Relaxed structures from a DFT study of gaseous Rh(OAc); name: (acetato)rhodium

They can include metastable forms and fragments. An ion may have rearranged or come apart. Learned potentials proposed many of the starting structures.

The neutral form of Rh(OAc) (2 C, 3 H, 2 O and 1 Rh atoms, triplet), relaxed in ωB97X-D3(BJ):
8
pbc="F F F"
Rh 2.896 -0.186 0.557
O 0.953 0.809 0.857
C 0.403 -0.041 0.096
C -1.069 0.067 -0.202
O 1.086 -0.967 -0.435
H -1.196 0.706 -1.08
H -1.592 0.527 0.636
H -1.482 -0.915 -0.429

The cation of Rh(OAc) (2 C, 3 H, 2 O and 1 Rh atoms, charge +1, doublet), relaxed in ωB97X-D3(BJ):
8
pbc="F F F"
Rh -0.724 -0.041 2.67
O -1.144 0.584 0.855
C -0.094 0.013 0.382
C 0.283 0.022 -1.04
O 0.576 -0.585 1.302
H -0.173 0.875 -1.542
H -0.092 -0.902 -1.493
H 1.369 0.034 -1.134

The anion of Rh(OAc) (2 C, 3 H, 2 O and 1 Rh atoms, charge -1, quartet), relaxed in ωB97X-D3(BJ):
8
pbc="F F F"
Rh 1.934 -2.226 -1.207
O 0.25 -1.418 0.392
C 0.228 -0.295 -0.173
C -0.679 0.782 0.423
O 0.918 0.012 -1.178
H -0.976 1.5 -0.343
H -0.119 1.316 1.197
H -1.555 0.329 0.889
